Relaxed crystal structures

YCrB4 (Pbam), no spin, relaxed in r2SCAN:
{"group": "Pbam", "cell": {"a": 5.917, "b": 11.432, "c": 3.445}, "sites": [["Y", "4g", 0.1247, 0.1505, 0], ["Cr", "4g", 0.1205, 0.4215, 0], ["B", "4h", 0.0251, 0.6914, 0.5], ["B", "4h", 0.1131, 0.5467, 0.5], ["B", "4h", 0.1379, 0.9675, 0.5], ["B", "4h", 0.2207, 0.8165, 0.5]]}

LuCrB4 (Pbam), relaxed in r2SCAN:
{"group": "Pbam", "cell": {"a": 5.874, "b": 11.35, "c": 3.386}, "sites": [["Lu", "4g", 0.1249, 0.1511, 0], ["Cr", "4g", 0.1273, 0.417, 0], ["B", "4h", 0.0242, 0.6926, 0.5], ["B", "4h", 0.1143, 0.5474, 0.5], ["B", "4h", 0.1355, 0.968, 0.5], ["B", "4h", 0.2149, 0.8147, 0.5]]}

ScCrB4 (Pbam), relaxed in r2SCAN:
{"group": "Pbam", "cell": {"a": 5.806, "b": 11.205, "c": 3.312}, "sites": [["Sc", "4g", 0.1259, 0.1507, 0], ["Cr", "4g", 0.1289, 0.4166, 0], ["B", "4h", 0.0217, 0.6944, 0.5], ["B", "4h", 0.1158, 0.5487, 0.5], ["B", "4h", 0.1334, 0.9682, 0.5], ["B", "4h", 0.2111, 0.8141, 0.5]]}

ScMoB4 (P6/mmm), relaxed in r2SCAN:
{"group": "P6/mmm", "cell": {"a": 3.069, "c": 6.765}, "sites": [["Sc", "1a", 0, 0, 0], ["Mo", "1b", 0, 0, 0.5], ["B", "4h", "1/3", "2/3", 0.2589]]}

Sc2MoB6 (R-3m), relaxed in r2SCAN:
{"group": "R-3m", "cell": {"a": 5.342, "c": 10.17}, "sites": [["Mo", "3a", 0, 0, 0], ["Sc", "6c", 0, 0, 0.3327], ["B", "18g", 0.334, 0, 0.5]]}

ScMoB4 (Cmcm), relaxed in r2SCAN:
{"group": "Cmcm", "cell": {"a": 6.674, "b": 6.148, "c": 5.324}, "sites": [["Sc", "4c", 0, 0.1259, 0.25], ["Mo", "4c", 0, 0.6322, 0.25], ["B", "16h", 0.2488, 0.1232, 0.5825]]}

ScCrB4 (Cmmm), relaxed in r2SCAN:
{"group": "Cmmm", "cell": {"a": 7.131, "b": 9.136, "c": 3.311}, "sites": [["Sc", "4i", 0, 0.3024, 0], ["Cr", "4g", 0.1682, 0, 0], ["B", "4h", 0.377, 0, 0.5], ["B", "8q", 0.2255, 0.1582, 0.5], ["B", "4j", 0, 0.0939, 0.5]]}

ScMoB4 (R-3m), relaxed in r2SCAN:
{"group": "R-3m", "cell": {"a": 3.055, "c": 42.234}, "sites": [["Sc", "6c", 0, 0, 0.042], ["Mo", "6c", 0, 0, 0.1218], ["B", "6c", 0, 0, 0.3334], ["B", "6c", 0, 0, 0.4175], ["B", "6c", 0, 0, 0.2492], ["B", "6c", 0, 0, 0.174]]}

CeCrB4 (Pbam), relaxed in r2SCAN:
{"group": "Pbam", "cell": {"a": 5.99, "b": 11.583, "c": 3.55}, "sites": [["Ce", "4g", 0.1227, 0.1514, 0], ["Cr", "4g", 0.1265, 0.4157, 0], ["B", "4h", 0.0272, 0.6896, 0.5], ["B", "4h", 0.1124, 0.5457, 0.5], ["B", "4h", 0.1395, 0.9675, 0.5], ["B", "4h", 0.2199, 0.816, 0.5]]}
